Relaxed surfaces of Ti6CN (C2)

Miller indices refer to the conventional cell with roughly a = 5.2 Å, b = 8.9 Å, c = 5.2 Å, beta = 109.5°. A slab's termination, or an adsorbate's site, needn't be the most stable one. Unless it was free, the lattice is the bulk crystal's, which may come from another functional.

A (131) slab (5 C, 5 N and 30 Ti atoms), relaxed in r2SCAN with the first 8 atoms held:
40
Lattice="6.6083 0 0 2.6625 8.1893 0 0 0 23.1486" pbc="T T F"
Ti 5.214 2.632 11.539
N 4.57 0.663 11.573
Ti 2.586 1.276 11.563
Ti 7.888 4.132 11.61
Ti 3.951 5.5 11.554
C 8.561 6.118 11.559
Ti 6.624 6.871 11.57
Ti 9.161 8.128 11.585
N 0.674 2.055 7.207
C 4.658 7.506 7.177
Ti 0.118 0.111 7.435
Ti 2.572 1.309 7.484
Ti 5.362 2.704 7.488
Ti 1.311 4.012 7.477
Ti 3.987 5.562 7.48
Ti 6.639 6.877 7.545
Ti 0.747 2.105 9.434
Ti 3.353 3.495 9.354
Ti 5.916 4.753 9.378
Ti 1.979 6.067 9.448
Ti 4.629 7.487 9.398
Ti 4.623 0.74 9.476
C 5.32 2.729 9.518
N 3.992 5.494 9.513
C 2.524 1.293 13.609
N 7.809 4.06 13.625
Ti 4.558 0.709 13.677
Ti 5.786 4.679 13.721
Ti 8.487 6.033 13.673
Ti 4.531 7.463 13.714
Ti 7.193 2.071 13.757
Ti 3.154 3.324 13.795
Ti 2.498 1.216 15.645
Ti 7.773 4.098 15.647
Ti 9.161 8.09 15.558
Ti 5.199 2.754 15.694
Ti 3.939 5.511 15.667
Ti 6.398 6.714 15.689
N 4.516 7.474 15.907
C 5.843 4.743 15.98

A (10-1) slab (5 C, 5 N and 30 Ti atoms), relaxed in r2SCAN:
40
Lattice="5.8634 0 0 0 8.9818 0 0 0 23.4707" pbc="T T F"
C 0.056 5.987 7.235
N 0.047 2.982 7.287
Ti 1.38 4.469 7.457
Ti 4.478 7.462 7.515
Ti 1.492 1.547 7.595
Ti 4.475 1.552 7.562
Ti 4.491 4.482 7.613
Ti 1.498 7.436 7.577
Ti 0.038 3.001 9.49
Ti 0.042 5.998 9.473
Ti 0.054 8.956 9.501
Ti 2.968 8.967 9.462
Ti 2.998 2.94 9.614
Ti 3.005 6.066 9.599
N 1.495 7.475 9.625
C 1.485 1.494 9.66
Ti 1.606 7.469 11.644
Ti 1.61 1.54 11.696
N 3.039 3.016 11.735
Ti 4.48 4.484 11.688
C 3.039 5.975 11.735
Ti 4.468 1.54 11.775
Ti 1.598 4.484 11.783
Ti 4.472 7.469 11.827
C 4.593 1.494 13.81
N 4.583 7.475 13.845
Ti 3.08 2.94 13.856
Ti 3.073 6.066 13.872
Ti 0.177 3.001 13.981
Ti 0.173 5.998 13.998
Ti 0.161 8.956 13.97
Ti 3.11 8.967 14.009
Ti 4.586 1.547 15.876
Ti 1.603 1.552 15.909
Ti 1.587 4.482 15.858
Ti 4.58 7.436 15.894
Ti 4.698 4.469 16.014
Ti 1.6 7.462 15.956
N 0.168 2.982 16.183
C 0.158 5.987 16.235

A (001) slab (3 C, 3 N and 18 Ti atoms), relaxed in r2SCAN:
24
Lattice="5.2066 0 0 -2.5405 4.5447 0 0 0 26.7388" pbc="T T F"
Ti 0.941 1.64 7.403
Ti 3.53 2.964 7.439
Ti 0.883 4.521 7.458
C 2.61 1.503 8.582
N 0.03 3.023 8.573
Ti 4.354 1.517 9.716
Ti -0.794 4.509 9.732
Ti 1.709 2.95 9.828
Ti 2.633 4.514 12.14
Ti 2.592 1.371 12.211
Ti -0.058 2.905 12.227
N 4.297 1.4 13.369
C -0.879 4.436 13.369
Ti 3.491 2.902 14.528
Ti 0.859 4.467 14.511
Ti 0.767 1.333 14.599
Ti 1.682 2.902 16.911
Ti 4.223 1.293 17.023
Ti -0.9 4.327 17.007
C 3.384 2.822 18.157
N 0.798 4.333 18.166
Ti 2.558 1.307 19.299
Ti -0.093 2.857 19.281
Ti 2.45 4.212 19.335

A (15-1) slab (14 C, 14 N and 84 Ti atoms), relaxed in r2SCAN with the first 42 atoms held:
112
Lattice="11.7269 0 0 -1.734 11.6602 0 0 0 26.242" pbc="T T F"
Ti 1.366 5.635 11.218
Ti 7.23 5.635 11.218
Ti 4.283 5.758 11.167
Ti 10.146 5.758 11.167
N 0 1.155 11.488
N 5.863 1.155 11.488
Ti 2.755 8.228 11.818
Ti 8.618 8.228 11.818
Ti -0.145 8.332 11.774
Ti 5.719 8.332 11.774
Ti 1.232 10.744 12.323
Ti 7.095 10.744 12.323
Ti 4.203 10.894 12.261
Ti 10.066 10.894 12.261
C 2.824 6.273 12.574
C 8.688 6.273 12.574
Ti 1.458 1.785 12.825
Ti 7.322 1.785 12.825
Ti 4.405 1.663 12.876
Ti 10.269 1.663 12.876
N 1.305 8.843 13.146
N 7.168 8.843 13.146
Ti 2.894 4.36 13.432
Ti 8.758 4.36 13.432
Ti -0.07 4.256 13.476
Ti 5.794 4.256 13.476
Ti 1.378 6.922 13.919
Ti 7.242 6.922 13.919
Ti 4.271 6.772 13.981
Ti 10.134 6.772 13.981
C 0 2.301 14.232
C 5.863 2.301 14.232
Ti -0.153 9.351 14.534
Ti 5.71 9.351 14.534
Ti 2.763 9.473 14.483
Ti 8.627 9.473 14.483
N 4.344 4.871 14.804
N 10.207 4.871 14.804
Ti 2.969 0.283 15.134
Ti 8.833 0.283 15.134
Ti 0.07 0.388 15.09
Ti 5.933 0.388 15.09
Ti -1.188 10.991 7.855
Ti 4.675 10.991 7.855
Ti 2.972 1.415 8.011
Ti 8.836 1.415 8.011
Ti 0.272 2.121 8.057
Ti 6.135 2.121 8.057
N -0.371 9.144 8.244
N 5.493 9.144 8.244
Ti 4.314 4.519 8.549
Ti 10.178 4.519 8.549
Ti 1.328 4.709 8.482
Ti 7.192 4.709 8.482
Ti -0.154 7.218 8.841
Ti 5.709 7.218 8.841
C 4.367 2.515 9.074
C 10.23 2.515 9.074
Ti 2.69 7.019 9.077
Ti 8.553 7.019 9.077
Ti 1.11 9.804 9.383
Ti 6.973 9.804 9.383
N 2.823 5.083 9.797
N 8.686 5.083 9.797
C -0.119 5.199 9.806
C 5.744 5.199 9.806
Ti 4.149 9.479 9.77
Ti 10.012 9.479 9.77
Ti 4.533 0.582 10.021
Ti 10.396 0.582 10.021
Ti 1.469 0.518 10.143
Ti 7.332 0.518 10.143
Ti 2.841 3.083 10.429
Ti 8.705 3.083 10.429
Ti -0.115 3.105 10.64
Ti 5.748 3.105 10.64
C -0.179 10.224 10.947
C 5.685 10.224 10.947
Ti 1.465 2.79 15.633
Ti 7.328 2.79 15.633
Ti 4.461 2.944 15.661
Ti 10.325 2.944 15.661
C 1.315 10.015 15.918
C 7.179 10.015 15.918
Ti 2.762 5.333 16.156
Ti 8.625 5.333 16.156
Ti -0.164 5.457 16.264
Ti 5.699 5.457 16.264
N 1.512 0.864 16.442
N 7.376 0.864 16.442
Ti 1.33 8.046 16.587
Ti 7.193 8.046 16.587
Ti 4.132 7.949 16.724
Ti 9.996 7.949 16.724
Ti -0.218 10.643 17.158
Ti 5.645 10.643 17.158
Ti 2.695 10.349 17.431
Ti 8.559 10.349 17.431
Ti -0.001 1.45 17.71
Ti 5.862 1.45 17.71
C 4.26 6.068 17.652
C 10.123 6.068 17.652
Ti 2.831 1.515 17.813
Ti 8.694 1.515 17.813
Ti 1.2 3.885 18.142
Ti 7.064 3.885 18.142
N 2.68 8.472 18.055
N 8.543 8.472 18.055
Ti 4.006 4.102 18.285
Ti 9.87 4.102 18.285
Ti 2.622 6.599 18.601
Ti 8.486 6.599 18.601

A (310) slab (14 C, 14 N and 84 Ti atoms), relaxed in r2SCAN with the first 42 atoms held:
112
Lattice="10.2965 0 0 0.9657 13.6938 0 0 0 25.9538" pbc="T T F"
Ti 1.714 6.147 11.102
Ti 6.862 6.147 11.102
Ti 4.423 7.568 11.314
Ti 9.571 7.568 11.314
Ti 1.821 9.049 11.568
Ti 6.969 9.049 11.568
N 5.148 2.951 11.748
N 10.296 2.951 11.748
Ti 4.4 10.572 11.871
Ti 9.549 10.572 11.871
Ti 1.691 11.976 12.173
Ti 6.84 11.976 12.173
C 5.148 5.877 12.281
C 10.296 5.877 12.281
Ti 4.293 13.452 12.457
Ti 9.441 13.452 12.457
Ti 0.748 1.29 12.71
Ti 5.896 1.29 12.71
Ti 3.457 2.71 12.922
Ti 8.605 2.71 12.922
Ti 0.856 4.192 13.176
Ti 6.004 4.192 13.176
N 5.148 11.788 13.356
N 10.296 11.788 13.356
Ti 3.435 5.715 13.479
Ti 8.583 5.715 13.479
Ti 0.726 7.119 13.781
Ti 5.874 7.119 13.781
C 4.183 1.02 13.888
C 9.331 1.02 13.888
Ti 3.327 8.595 14.065
Ti 8.475 8.595 14.065
Ti 0.748 10.127 14.317
Ti 5.896 10.127 14.317
Ti 3.457 11.547 14.53
Ti 8.605 11.547 14.53
Ti 6.004 13.029 14.784
Ti 11.152 13.029 14.784
N 4.183 6.931 14.964
N 9.331 6.931 14.964
Ti 2.469 0.857 15.087
Ti 7.617 0.857 15.087
Ti 0.388 0.496 7.648
Ti 8.725 12.951 7.595
Ti 5.398 0.671 7.7
Ti 7.825 2.02 7.98
Ti 2.759 2.203 8.038
Ti 0.302 3.548 8.073
Ti 5.353 3.583 8.143
Ti 2.742 4.987 8.454
Ti 7.801 5.001 8.515
N 6.985 12.607 8.495
Ti 5.148 6.578 8.741
N 1.885 12.686 8.657
Ti 10.39 6.521 8.777
Ti 7.666 7.868 8.9
C 0.948 1.836 9.039
Ti 2.652 8.056 9.008
C 6.117 1.888 9.12
Ti 5.239 9.432 9.299
Ti 10.416 9.506 9.279
Ti 2.58 11.023 9.367
Ti 7.802 11.043 9.496
C 0.993 4.853 9.582
Ti 5.385 12.44 9.717
Ti 10.425 12.471 9.699
C 8.629 6.317 9.85
Ti 1.881 0.209 10.019
Ti 6.957 0.18 10.071
N 0.943 7.814 10.11
N 6.094 7.801 10.143
Ti 4.401 1.716 10.277
Ti 9.533 1.668 10.285
Ti 1.671 3.103 10.541
Ti 6.868 3.087 10.585
C 6.101 10.735 10.653
C 0.978 10.763 10.661
Ti 4.398 4.611 10.806
Ti 9.548 4.651 10.8
Ti 4.919 2.262 15.411
Ti 10.058 2.284 15.399
C 4.195 9.844 15.534
C 9.315 9.861 15.536
Ti 2.361 3.809 15.64
Ti 7.53 3.767 15.617
Ti 4.927 5.192 15.858
Ti 10.116 5.274 15.954
Ti 2.52 6.601 16.148
Ti 7.629 6.704 16.056
Ti 10.223 8.139 16.311
Ti 5.013 8.133 16.37
N 3.191 2.107 16.508
N 8.351 2.119 16.559
Ti 2.548 9.697 16.791
Ti 7.746 9.615 16.88
Ti 4.987 11.088 16.975
Ti 10.127 11.076 16.989
C 8.32 5.06 17.088
Ti 2.413 12.709 17.199
Ti 7.561 12.704 17.202
C 3.387 5.08 17.27
Ti 3.984 0.444 17.419
Ti 9.127 0.478 17.433
Ti 1.512 1.879 17.646
Ti 6.636 1.926 17.665
N 3.262 11.145 17.831
N 8.389 11.131 17.839
Ti 3.876 3.219 18.026
Ti 9.018 3.376 18.034
Ti 6.522 4.862 18.024
Ti 1.522 4.78 18.103
Ti 9.18 6.355 18.331

A (11-1) slab (3 C, 3 N and 18 Ti atoms), relaxed in r2SCAN with the first 8 atoms held:
24
Lattice="5.2066 0 0 1.7112 5.6082 0 0 0 25.1485" pbc="T T F"
Ti 5.145 4.633 11.232
Ti 4.327 1.784 11.334
N 2.619 0.789 11.915
Ti 1.744 2.581 12.493
Ti 2.659 5.383 12.613
C 5.261 1.572 13.2
Ti 3.52 0.591 13.771
Ti 4.431 3.337 13.917
Ti 2.52 2.324 7.595
Ti 3.4 5.009 7.559
N 1.636 4.061 7.911
Ti 4.297 0.14 8.616
Ti 5.207 3.039 8.668
C 4.298 4.799 9.357
Ti 2.537 3.803 9.913
Ti 1.763 1 10.01
Ti 0.875 1.374 15.149
Ti 1.81 4.182 15.228
N 5.285 3.172 15.765
Ti 3.579 2.186 16.425
Ti 4.359 4.928 16.377
C 2.778 3.87 17.262
Ti 0.167 0.027 17.576
Ti 0.946 2.988 17.557

A (021) slab (4 C, 4 N and 24 Ti atoms), relaxed in r2SCAN with the first 14 atoms held:
32
Lattice="5.269 0 0 0.7474 6.5659 0 0 0 27.1393" pbc="T T F"
Ti 0.787 3.979 11.122
C 5.269 2.058 11.374
Ti 4.369 0.211 11.685
Ti 3.517 2.86 12.201
N 2.634 1.02 12.481
Ti 2.595 5.679 12.717
Ti 0.9 1.866 13.237
Ti 5.134 4.674 13.902
Ti 3.421 0.907 14.399
C 3.382 5.552 14.65
Ti 2.482 3.705 14.961
Ti 1.63 6.354 15.477
N 0.747 4.514 15.757
Ti 5.23 2.608 15.993
Ti 4.231 4.189 7.454
C 2.535 5.118 7.911
Ti 2.668 0.433 8.005
Ti 1.831 3.246 8.581
Ti 0.904 5.893 8.938
N 5.28 4.044 9.142
Ti 4.473 2.178 9.477
Ti 3.523 4.973 9.947
Ti 1.748 1.124 10.617
Ti 4.291 5.414 16.527
Ti 2.498 1.573 17.141
Ti 1.521 4.416 17.654
C 0.738 2.514 17.983
Ti 5.088 0.672 18.244
Ti 4.173 3.321 18.567
N 3.44 1.448 19.128
Ti 3.3 6.154 19.095
Ti 1.803 2.362 19.669

A (11-3) slab (7 C, 7 N and 42 Ti atoms), relaxed in r2SCAN with the first 22 atoms held:
56
Lattice="5.2066 0 0 1.8367 12.9266 0 0 0 27.4689" pbc="T T F"
Ti 3.645 10.808 11.699
N 3.574 1.147 11.78
Ti 5.386 4.386 11.851
C 1.009 2.544 12.337
Ti 6.226 12.252 12.293
Ti 2.741 5.814 12.402
Ti 1.903 0.755 12.947
Ti 5.365 7.148 12.85
Ti 4.475 2.103 13.383
N 1.034 5.368 13.464
Ti 2.845 8.608 13.535
Ti 1.849 3.547 13.977
C 3.675 6.765 14.021
Ti 5.407 10.035 14.086
Ti 2.824 11.369 14.534
Ti 4.569 4.976 14.631
Ti 1.934 6.324 15.067
N 3.7 9.589 15.148
Ti 5.511 12.829 15.219
Ti 4.515 7.768 15.661
C 6.341 10.987 15.705
Ti 1.03 1.33 15.77
Ti 1.84 6.092 7.505
Ti 4.621 7.409 8.076
N 5.363 5.523 8.352
Ti 2.061 8.793 8.451
C 2.836 6.965 9.01
Ti 4.443 10.347 9.034
Ti 1.056 3.843 9.053
Ti 1.868 11.571 9.526
Ti 3.764 5.18 9.578
Ti 1.072 6.515 10.088
N 2.758 9.836 10.08
Ti 2.721 0.216 10.155
Ti 3.651 8.025 10.62
C 5.38 11.277 10.622
Ti 5.291 1.655 10.74
Ti 2.699 2.944 11.234
Ti 6.27 9.433 11.229
Ti 2.028 9.176 16.245
Ti 3.667 2.693 16.259
Ti 4.607 10.479 16.736
N 4.539 0.854 16.863
Ti 1.054 4.135 16.878
C 1.953 2.294 17.397
Ti 3.593 5.638 17.426
Ti 1.961 11.916 17.358
Ti 2.852 0.532 17.924
Ti 6.146 6.914 17.893
Ti 0.264 1.752 18.443
N 1.846 5.144 18.49
Ti 3.671 8.304 18.485
Ti 2.642 3.348 19.043
C 4.558 6.613 19.22
Ti 5.263 4.677 19.401
Ti 2.799 6.012 19.992

A (110) slab (3 C, 3 N and 18 Ti atoms), relaxed in r2SCAN with the first 8 atoms held:
24
Lattice="5.1482 0 0 0.9657 5.1163 0 0 0 26.8815" pbc="T T F"
Ti 1.691 3.183 11.653
Ti 4.293 4.495 12.386
N 5.148 2.633 12.717
Ti 0.748 0.754 13.108
Ti 3.457 2.036 13.755
C 4.183 0.127 14.142
Ti 0.856 3.362 14.462
Ti 3.435 4.713 15.228
Ti 2.621 0.378 7.553
Ti 5.39 1.723 8.119
N 1.921 4.936 8.36
Ti 2.667 3.1 8.825
Ti 5.387 4.441 9.373
C 0.945 2.496 9.854
Ti 1.86 0.594 10.207
Ti 4.413 1.901 10.928
Ti 4.886 0.858 15.964
Ti 2.324 2.174 16.693
N 3.198 0.269 16.99
Ti 4.933 3.459 17.401
Ti 2.477 4.765 18.021
C 3.309 2.943 18.604
Ti 3.903 0.963 18.722
Ti 1.524 2.422 19.322
